Relaxed surfaces of Ho4SnTe3 (I4/mmm)

Miller indices refer to the conventional cell with roughly a = 6.1 Å, c = 12.3 Å. A slab's termination, or an adsorbate's site, needn't be the most stable one. Unless it was free, the lattice is the bulk crystal's, which may come from another functional.

A (001) slab (12 Ho, 3 Sn and 9 Te atoms), relaxed in r2SCAN+rVV10 with the first 8 atoms held:
24
Lattice="6.0953 0 0 0 6.0953 0 0 0 30.7656" pbc="T T F"
Te 0 0 13.801
Ho 3.048 0 13.801
Ho 0 3.048 13.801
Sn 3.048 3.048 13.801
Ho 3.048 3.048 16.77
Te 3.048 0 16.867
Te 0 3.048 16.867
Ho 0 0 16.964
Sn 0 0 7.507
Te 3.048 3.048 7.606
Ho 3.048 0 7.827
Ho 0 3.048 7.827
Ho 0 0 10.587
Te 3.048 0 10.787
Te 0 3.048 10.787
Ho 3.048 3.048 10.771
Te 3.048 3.048 19.799
Sn 0 0 19.885
Ho 3.048 0 20.071
Ho 0 3.048 20.071
Ho 3.048 3.048 22.723
Ho 0 0 22.759
Te 3.048 0 23.257
Te 0 3.048 23.257
